Relaxed crystal structures

Fe3Pd4Cu (P4/mmm), relaxed in r2SCAN:
{"group": "P4/mmm", "cell": {"a": 2.73, "c": 14.589}, "sites": [["Fe", "1a", 0, 0, 0], ["Fe", "2g", 0, 0, 0.2535], ["Pd", "2h", 0.5, 0.5, 0.1265], ["Pd", "2h", 0.5, 0.5, 0.3772], ["Cu", "1b", 0, 0, 0.5]]}

NpNiRu (Imma), relaxed in r2SCAN:
{"group": "Imma", "cell": {"a": 4.846, "b": 5.331, "c": 7.457}, "sites": [["Np", "4e", 0, 0.25, 0.6237], ["Ni", "4c", 0.25, 0.25, 0.25], ["Ru", "4a", 0, 0, 0]]}

Co5Si2B (I4/mcm), relaxed in r2SCAN:
{"group": "I4/mcm", "cell": {"a": 8.551, "c": 4.343}, "sites": [["Co", "4b", 0, 0.5, 0.25], ["Co", "16k", 0.0732, 0.2052, 0], ["Si", "8h", 0.1684, 0.6684, 0], ["B", "4a", 0, 0, 0.25]]}

Co (Fm-3m), relaxed in r2SCAN:
{"group": "Fm-3m", "cell": {"a": 3.513}, "sites": [["Co", "4a", 0, 0, 0]]}
